Relaxed structures from a DFT study of Cr on Ti's site at the top of the slip by 1/2[1-10] on (110) in TiN (Fm-3m)

They can include metastable forms and reference structures, such as a clean host or a free molecule. Learned potentials proposed many of the starting structures, and made any amorphous part.

A guest at one site (CrN60Ti59, net moment 2.2 μB), relaxed in r2SCAN with the slip held:
120
Lattice="5.9855 -4.2324 0 5.9855 4.2324 0 0 -2.1162 22.8036" pbc="T T T"
Ti 4.472 -2.116 0.807
Ti 7.482 -2.116 0.796
N 1.496 0.001 0.792
N 4.489 0 0.792
N 7.482 -0.001 0.792
N 10.475 0 0.792
Ti 4.506 2.116 0.807
Ti 7.482 2.116 0.784
Ti 5.981 -4.227 2.294
N 2.991 -2.116 2.292
N 5.987 -2.116 2.287
N 8.977 -2.116 2.287
Ti 2.997 0.005 2.294
Ti 5.982 -0.005 2.295
Ti 8.982 -0.005 2.295
N 5.987 2.116 2.292
Ti 4.496 -2.116 3.777
Ti 7.482 -2.117 3.778
N 1.496 0.001 3.784
N 4.489 0 3.786
N 7.482 -0.001 3.784
N 10.475 0 3.786
Ti 4.483 2.116 3.777
Ti 7.482 2.117 3.773
Ti 5.985 -4.233 5.277
N 2.992 -2.116 5.283
N 5.986 -2.116 5.285
N 8.978 -2.116 5.285
Ti 2.994 -0.001 5.277
Ti 5.985 0 5.277
Ti 8.979 0 5.277
N 5.986 2.116 5.283
Ti 4.489 -2.116 6.79
Ti 7.482 -2.116 6.788
N 1.496 -0.001 6.775
N 4.489 0 6.776
N 7.482 0.001 6.775
N 10.475 0 6.776
Ti 4.49 2.116 6.79
Ti 7.482 2.116 6.792
Ti 5.986 -4.233 8.287
N 2.993 -2.116 8.299
N 5.985 -2.116 8.299
N 8.978 -2.116 8.299
Ti 2.993 -0.001 8.287
Ti 5.985 0.001 8.287
Ti 8.978 0.001 8.287
N 5.985 2.116 8.299
Ti 4.489 -2.116 9.699
Ti 7.482 -2.116 9.698
N 1.496 0 9.714
N 4.489 0 9.714
N 7.482 -0.001 9.714
N 10.475 0 9.714
Ti 4.489 2.117 9.699
Ti 7.482 2.116 9.699
Ti 4.487 -4.233 11.711
Ti 7.482 -4.233 11.711
N 1.496 -2.117 11.694
N 4.489 -2.116 11.694
N 7.482 -2.115 11.694
N 10.475 -2.116 11.694
Ti 4.491 0 11.711
Ti 7.482 -0.001 11.709
N 5.986 -4.232 13.107
Ti 2.993 -2.117 13.119
Ti 5.985 -2.116 13.119
Ti 8.979 -2.116 13.119
N 2.993 0 13.107
N 5.986 0 13.11
N 8.978 0 13.11
Ti 5.985 2.116 13.119
Ti 4.493 -4.233 14.618
Ti 7.482 -4.232 14.614
N 1.496 -2.115 14.633
N 4.489 -2.116 14.631
N 7.482 -2.117 14.634
N 10.475 -2.116 14.631
Ti 4.486 0 14.618
Ti 7.482 0 14.622
N 5.987 -4.233 16.127
Ti 2.996 -2.11 16.135
Ti 5.982 -2.122 16.135
Ti 8.982 -2.122 16.135
N 2.991 0 16.127
N 5.986 0 16.121
N 8.978 0 16.121
Ti 5.982 2.123 16.135
Ti 4.468 -4.232 17.617
Ti 7.482 -4.233 17.628
N 1.496 -2.117 17.622
N 4.489 -2.116 17.622
N 7.482 -2.115 17.622
N 10.475 -2.116 17.622
Ti 4.511 0 17.617
Ti 7.482 0 17.641
N 6.003 -4.232 19.13
Ti 2.998 -2.122 19.105
Ti 5.98 -2.11 19.105
Ti 8.984 -2.11 19.105
N 2.975 0 19.13
N 5.984 0 19.118
N 8.98 0 19.118
Ti 5.98 2.11 19.105
Ti 4.483 -4.232 20.61
Cr 7.482 -4.232 20.609
N 1.496 -2.087 20.61
N 4.489 -2.116 20.61
N 7.482 -2.146 20.609
N 10.475 -2.116 20.61
Ti 4.495 0 20.61
Ti 7.482 0 20.606
N 6.003 -4.232 22.085
Ti 2.998 -2.127 22.104
Ti 5.981 -2.106 22.104
Ti 8.983 -2.106 22.104
N 2.975 0 22.085
N 5.986 0 22.098
N 8.978 0 22.098
Ti 5.981 2.106 22.104

A guest at one site (CrN60Ti59, net moment 2.4 μB), relaxed in r2SCAN with the slip held:
120
Lattice="5.9855 -4.2324 0 5.9855 4.2324 0 0 -2.1162 22.8036" pbc="T T T"
Ti 4.489 -2.116 0.799
Ti 7.482 -2.116 0.797
N 1.496 0 0.797
N 4.489 0 0.796
N 7.482 0 0.796
N 10.475 0 0.796
Ti 4.489 2.116 0.799
Ti 7.482 2.116 0.798
Ti 5.985 -4.233 2.302
N 2.993 -2.116 2.295
N 5.985 -2.116 2.294
N 8.978 -2.116 2.294
Ti 2.993 0 2.302
Ti 5.986 0 2.302
Ti 8.978 0 2.302
N 5.985 2.116 2.295
Ti 4.489 -2.116 3.781
Ti 7.482 -2.116 3.779
N 1.496 0 3.79
N 4.489 0 3.789
N 7.482 0 3.79
N 10.474 0 3.789
Ti 4.489 2.116 3.781
Ti 7.482 2.116 3.78
Ti 5.985 -4.232 5.28
N 2.992 -2.116 5.287
N 5.986 -2.116 5.288
N 8.978 -2.116 5.288
Ti 2.993 0 5.28
Ti 5.984 0 5.28
Ti 8.98 0 5.28
N 5.986 2.116 5.287
Ti 4.489 -2.116 6.793
Ti 7.482 -2.115 6.795
N 1.496 0 6.776
N 4.493 0 6.778
N 7.482 0 6.779
N 10.471 0 6.778
Ti 4.489 2.116 6.793
Ti 7.482 2.115 6.794
Ti 5.982 -4.232 8.286
N 2.991 -2.116 8.303
N 5.987 -2.117 8.303
N 8.977 -2.117 8.303
Ti 2.996 0 8.286
Ti 5.987 0 8.293
Ti 8.976 0 8.293
N 5.987 2.117 8.303
Ti 4.489 -2.116 9.7
Ti 7.482 -2.136 9.703
N 1.496 0 9.697
N 4.482 0 9.715
N 7.482 0 9.723
N 10.482 0 9.715
Ti 4.489 2.116 9.7
Ti 7.482 2.136 9.704
Ti 4.519 -4.233 11.72
Cr 7.482 -4.232 11.685
N 1.496 -2.107 11.694
N 4.489 -2.116 11.692
N 7.482 -2.125 11.694
N 10.474 -2.116 11.692
Ti 4.459 0 11.72
Ti 7.482 -0.001 11.699
N 5.979 -4.232 13.114
Ti 2.993 -2.115 13.115
Ti 5.985 -2.117 13.117
Ti 8.979 -2.117 13.117
N 3 0 13.114
N 5.982 0 13.093
N 8.981 0 13.093
Ti 5.985 2.117 13.115
Ti 4.468 -4.233 14.645
Ti 7.482 -4.233 14.591
N 1.496 -2.115 14.626
N 4.489 -2.116 14.623
N 7.482 -2.117 14.625
N 10.475 -2.116 14.623
Ti 4.51 0 14.645
Ti 7.482 0 14.597
N 5.989 -4.233 16.116
Ti 2.998 -2.11 16.12
Ti 5.981 -2.122 16.12
Ti 8.983 -2.122 16.12
N 2.99 0 16.116
N 5.991 0 16.123
N 8.972 0 16.123
Ti 5.98 2.122 16.12
Ti 4.492 -4.232 17.629
Ti 7.482 -4.233 17.624
N 1.496 -2.115 17.616
N 4.489 -2.116 17.617
N 7.482 -2.118 17.616
N 10.475 -2.116 17.617
Ti 4.486 0 17.629
Ti 7.482 0 17.613
N 5.987 -4.232 19.112
Ti 2.995 -2.117 19.107
Ti 5.983 -2.116 19.106
Ti 8.98 -2.116 19.106
N 2.992 0 19.112
N 5.988 0 19.111
N 8.976 0 19.111
Ti 5.984 2.116 19.107
Ti 4.489 -4.232 20.607
Ti 7.482 -4.232 20.606
N 1.496 -2.116 20.609
N 4.489 -2.116 20.61
N 7.482 -2.116 20.609
N 10.474 -2.116 20.61
Ti 4.489 0 20.607
Ti 7.482 -0.001 20.609
N 5.985 -4.232 22.104
Ti 2.992 -2.117 22.104
Ti 5.986 -2.115 22.104
Ti 8.978 -2.115 22.104
N 2.993 0 22.104
N 5.985 0 22.105
N 8.979 0 22.105
Ti 5.986 2.115 22.104

A guest at one site (CrN60Ti59, net moment 2.4 μB), relaxed in r2SCAN with the slip held:
120
Lattice="5.9855 -4.2324 0 5.9855 4.2324 0 0 -2.1162 22.8036" pbc="T T T"
Ti 4.489 -2.117 0.795
Ti 7.482 -2.117 0.795
N 1.496 0 0.796
N 4.49 0 0.796
N 7.481 0 0.796
N 10.474 0 0.796
Ti 4.489 2.117 0.795
Ti 7.482 2.117 0.795
Ti 5.985 -4.232 2.302
N 2.993 -2.116 2.294
N 5.985 -2.116 2.294
N 8.978 -2.116 2.294
Ti 2.993 0 2.302
Ti 5.985 0 2.302
Ti 8.978 0 2.302
N 5.985 2.116 2.294
Ti 4.488 -2.116 3.78
Ti 7.483 -2.116 3.78
N 1.496 0 3.789
N 4.49 0 3.789
N 7.481 0 3.789
N 10.475 0 3.789
Ti 4.489 2.116 3.781
Ti 7.482 2.116 3.781
Ti 5.985 -4.233 5.282
N 2.993 -2.116 5.289
N 5.985 -2.116 5.287
N 8.978 -2.116 5.289
Ti 2.992 0 5.275
Ti 5.985 0 5.28
Ti 8.979 0 5.275
N 5.985 2.116 5.287
Ti 4.49 -2.116 6.795
Ti 7.481 -2.116 6.795
N 1.496 -0.001 6.779
N 4.49 0 6.779
N 7.481 0 6.779
N 10.475 -0.001 6.779
Ti 4.491 2.116 6.792
Ti 7.48 2.116 6.792
Ti 5.985 -4.233 8.295
N 2.995 -2.116 8.305
N 5.985 -2.116 8.299
N 8.976 -2.116 8.305
Ti 2.992 0 8.285
Ti 5.985 0.001 8.296
Ti 8.979 0 8.285
N 5.985 2.116 8.302
Ti 4.501 -2.116 9.702
Ti 7.47 -2.116 9.702
N 1.5 0.001 9.718
N 4.486 -0.002 9.717
N 7.485 -0.002 9.717
N 10.471 0.001 9.718
Ti 4.488 2.116 9.7
Ti 7.483 2.116 9.7
Ti 4.485 -4.235 11.709
Ti 7.486 -4.235 11.709
N 1.49 -2.116 11.698
N 4.515 -2.116 11.706
N 7.456 -2.116 11.706
N 10.481 -2.116 11.698
Ti 4.484 0.002 11.71
Ti 7.487 0.002 11.71
N 5.985 -4.202 13.101
Ti 3.007 -2.117 13.108
Cr 5.985 -2.116 13.113
Ti 8.964 -2.117 13.108
N 2.993 0 13.107
N 5.985 -0.03 13.101
N 8.978 0 13.107
Ti 5.985 2.116 13.126
Ti 4.48 -4.24 14.616
Ti 7.491 -4.24 14.616
N 1.498 -2.116 14.622
N 4.502 -2.116 14.62
N 7.469 -2.116 14.62
N 10.473 -2.116 14.622
Ti 4.481 0.008 14.616
Ti 7.49 0.008 14.616
N 5.985 -4.234 16.116
Ti 2.968 -2.116 16.136
Ti 5.985 -2.116 16.125
Ti 9.003 -2.116 16.136
N 2.993 0 16.119
N 5.985 0.001 16.116
N 8.978 0 16.119
Ti 5.985 2.117 16.126
Ti 4.487 -4.224 17.621
Ti 7.484 -4.224 17.621
N 1.497 -2.116 17.618
N 4.491 -2.116 17.61
N 7.48 -2.116 17.61
N 10.474 -2.116 17.618
Ti 4.488 -0.009 17.62
Ti 7.483 -0.009 17.62
N 5.985 -4.231 19.109
Ti 2.998 -2.116 19.102
Ti 5.985 -2.116 19.109
Ti 8.973 -2.116 19.102
N 2.993 0 19.111
N 5.985 -0.002 19.109
N 8.978 0 19.111
Ti 5.985 2.116 19.092
Ti 4.489 -4.233 20.61
Ti 7.482 -4.233 20.61
N 1.496 -2.116 20.607
N 4.488 -2.116 20.609
N 7.483 -2.116 20.609
N 10.475 -2.116 20.607
Ti 4.489 0.001 20.61
Ti 7.482 0.001 20.61
N 5.985 -4.233 22.104
Ti 2.993 -2.116 22.105
Ti 5.985 -2.116 22.102
Ti 8.978 -2.116 22.105
N 2.993 0 22.104
N 5.985 0 22.104
N 8.978 0 22.104
Ti 5.985 2.116 22.105

A guest at one site (CrN60Ti59, net moment 2.1 μB), relaxed in r2SCAN with the slip held:
120
Lattice="5.9855 -4.2324 0 5.9855 4.2324 0 0 -2.1162 22.8036" pbc="T T T"
Ti 4.489 -2.116 0.795
Ti 7.482 -2.116 0.794
N 1.496 -0.001 0.795
N 4.489 0 0.795
N 7.482 0.001 0.795
N 10.475 0 0.795
Ti 4.489 2.116 0.795
Ti 7.482 2.116 0.797
Ti 5.986 -4.233 2.3
N 2.993 -2.116 2.293
N 5.986 -2.116 2.293
N 8.978 -2.116 2.293
Ti 2.992 0 2.3
Ti 5.985 0 2.301
Ti 8.978 0 2.301
N 5.985 2.116 2.293
Ti 4.488 -2.116 3.78
Ti 7.482 -2.116 3.78
N 1.496 0 3.788
N 4.489 0 3.788
N 7.482 0 3.788
N 10.475 0 3.788
Ti 4.49 2.116 3.78
Ti 7.482 2.117 3.779
Ti 5.985 -4.233 5.279
N 2.993 -2.116 5.287
N 5.986 -2.116 5.287
N 8.978 -2.116 5.287
Ti 2.993 0 5.279
Ti 5.986 0 5.279
Ti 8.978 0 5.279
N 5.986 2.116 5.287
Ti 4.49 -2.116 6.791
Ti 7.482 -2.116 6.794
N 1.496 0 6.78
N 4.489 0 6.778
N 7.482 0 6.778
N 10.475 0 6.778
Ti 4.489 2.116 6.791
Ti 7.482 2.116 6.794
Ti 5.987 -4.232 8.292
N 2.992 -2.116 8.302
N 5.986 -2.116 8.302
N 8.977 -2.116 8.302
Ti 2.991 0 8.292
Ti 5.986 0 8.29
Ti 8.978 0 8.29
N 5.986 2.116 8.302
Ti 4.489 -2.116 9.699
Ti 7.482 -2.119 9.704
N 1.496 0 9.725
N 4.49 0 9.717
N 7.482 0 9.714
N 10.474 0 9.717
Ti 4.489 2.116 9.699
Ti 7.482 2.12 9.705
Ti 4.476 -4.233 11.7
Ti 7.482 -4.233 11.735
N 1.496 -2.111 11.699
N 4.489 -2.116 11.694
N 7.482 -2.121 11.699
N 10.474 -2.116 11.694
Ti 4.502 0 11.7
Ti 7.482 0 11.712
N 6 -4.232 13.118
Ti 2.997 -2.135 13.118
Ti 5.981 -2.098 13.118
Ti 8.983 -2.098 13.118
N 2.978 0 13.118
N 5.991 0 13.117
N 8.972 0 13.117
Ti 5.981 2.098 13.118
Ti 4.486 -4.232 14.614
Cr 7.482 -4.232 14.639
N 1.496 -2.087 14.628
N 4.489 -2.116 14.628
N 7.482 -2.145 14.629
N 10.475 -2.116 14.628
Ti 4.492 0 14.614
Ti 7.482 0 14.615
N 6.004 -4.233 16.098
Ti 2.997 -2.123 16.126
Ti 5.981 -2.109 16.126
Ti 8.983 -2.109 16.126
N 2.975 0 16.098
N 5.988 0 16.114
N 8.976 0 16.114
Ti 5.981 2.109 16.126
Ti 4.474 -4.232 17.632
Ti 7.482 -4.232 17.622
N 1.496 -2.116 17.614
N 4.489 -2.116 17.613
N 7.482 -2.116 17.614
N 10.475 -2.116 17.613
Ti 4.505 0 17.632
Ti 7.482 0 17.621
N 5.987 -4.232 19.107
Ti 2.996 -2.111 19.098
Ti 5.983 -2.122 19.098
Ti 8.981 -2.122 19.098
N 2.991 0 19.107
N 5.985 0 19.11
N 8.979 0 19.11
Ti 5.982 2.122 19.098
Ti 4.492 -4.232 20.606
Ti 7.482 -4.233 20.61
N 1.496 -2.116 20.605
N 4.489 -2.116 20.607
N 7.482 -2.117 20.605
N 10.475 -2.116 20.607
Ti 4.486 0 20.606
Ti 7.482 0 20.602
N 5.985 -4.232 22.103
Ti 2.993 -2.116 22.104
Ti 5.986 -2.116 22.104
Ti 8.978 -2.116 22.104
N 2.993 0 22.103
N 5.987 0 22.102
N 8.977 0 22.102
Ti 5.985 2.116 22.104

A guest at one site (CrN60Ti59, net moment 2.2 μB), relaxed in r2SCAN with the slip held:
120
Lattice="5.9855 -4.2324 0 5.9855 4.2324 0 0 -2.1162 22.8036" pbc="T T T"
Ti 4.484 -2.124 0.795
Ti 7.487 -2.124 0.795
N 1.497 0 0.79
N 4.507 0 0.778
N 7.464 0 0.778
N 10.474 0 0.79
Ti 4.484 2.124 0.796
Ti 7.487 2.124 0.796
Ti 5.985 -4.232 2.289
N 2.993 -2.116 2.29
N 5.985 -2.117 2.29
N 8.978 -2.116 2.29
Ti 2.974 0 2.311
Ti 5.985 0 2.304
Ti 8.997 0 2.311
N 5.985 2.117 2.29
Ti 4.486 -2.111 3.773
Ti 7.485 -2.111 3.773
N 1.495 0 3.787
N 4.49 0 3.781
N 7.481 0 3.781
N 10.476 0 3.787
Ti 4.486 2.111 3.773
Ti 7.485 2.111 3.773
Ti 5.985 -4.232 5.268
N 2.993 -2.116 5.284
N 5.985 -2.115 5.282
N 8.978 -2.116 5.284
Ti 3.002 0 5.274
Ti 5.985 -0.001 5.277
Ti 8.969 0 5.274
N 5.985 2.115 5.282
Ti 4.489 -2.119 6.792
Ti 7.482 -2.119 6.792
N 1.495 0 6.773
N 4.489 0 6.775
N 7.482 0 6.775
N 10.476 0 6.773
Ti 4.489 2.119 6.791
Ti 7.482 2.119 6.791
Ti 5.985 -4.232 8.29
N 2.993 -2.116 8.299
N 5.985 -2.117 8.297
N 8.978 -2.116 8.299
Ti 2.993 0 8.287
Ti 5.985 0 8.283
Ti 8.978 0 8.287
N 5.985 2.117 8.297
Ti 4.49 -2.116 9.697
Ti 7.48 -2.116 9.697
N 1.497 0 9.713
N 4.49 0 9.712
N 7.481 0 9.712
N 10.474 0 9.713
Ti 4.49 2.117 9.697
Ti 7.481 2.117 9.697
Ti 4.49 -4.233 11.709
Ti 7.481 -4.233 11.709
N 1.497 -2.116 11.693
N 4.49 -2.116 11.693
N 7.481 -2.116 11.693
N 10.474 -2.116 11.693
Ti 4.49 0 11.709
Ti 7.48 0 11.709
N 5.985 -4.233 13.108
Ti 2.993 -2.116 13.119
Ti 5.985 -2.116 13.123
Ti 8.978 -2.116 13.119
N 2.993 0 13.107
N 5.985 0.001 13.109
N 8.978 0 13.107
Ti 5.985 2.116 13.116
Ti 4.489 -4.235 14.615
Ti 7.482 -4.235 14.615
N 1.495 -2.116 14.632
N 4.489 -2.116 14.631
N 7.482 -2.116 14.631
N 10.476 -2.116 14.632
Ti 4.489 0.003 14.614
Ti 7.482 0.003 14.614
N 5.985 -4.231 16.124
Ti 3.002 -2.116 16.132
Ti 5.985 -2.116 16.129
Ti 8.969 -2.116 16.132
N 2.993 0 16.122
N 5.985 -0.001 16.124
N 8.978 0 16.122
Ti 5.985 2.116 16.138
Ti 4.486 -4.227 17.633
Ti 7.485 -4.227 17.633
N 1.495 -2.116 17.619
N 4.49 -2.116 17.625
N 7.481 -2.116 17.625
N 10.476 -2.116 17.619
Ti 4.486 -0.006 17.633
Ti 7.485 -0.006 17.633
N 5.985 -4.233 19.116
Ti 2.974 -2.116 19.094
Ti 5.985 -2.116 19.102
Ti 8.997 -2.116 19.094
N 2.993 0 19.116
N 5.985 0.001 19.116
N 8.978 0 19.116
Ti 5.985 2.116 19.117
Ti 4.484 -4.24 20.61
Ti 7.487 -4.24 20.61
N 1.497 -2.116 20.616
N 4.507 -2.116 20.628
N 7.464 -2.116 20.628
N 10.474 -2.116 20.616
Ti 4.484 0.008 20.611
Ti 7.487 0.008 20.611
N 5.985 -4.203 22.104
Ti 2.99 -2.116 22.105
Cr 5.985 -2.116 22.105
Ti 8.981 -2.116 22.105
N 2.993 0 22.105
N 5.985 -0.029 22.105
N 8.978 0 22.105
Ti 5.985 2.116 22.105
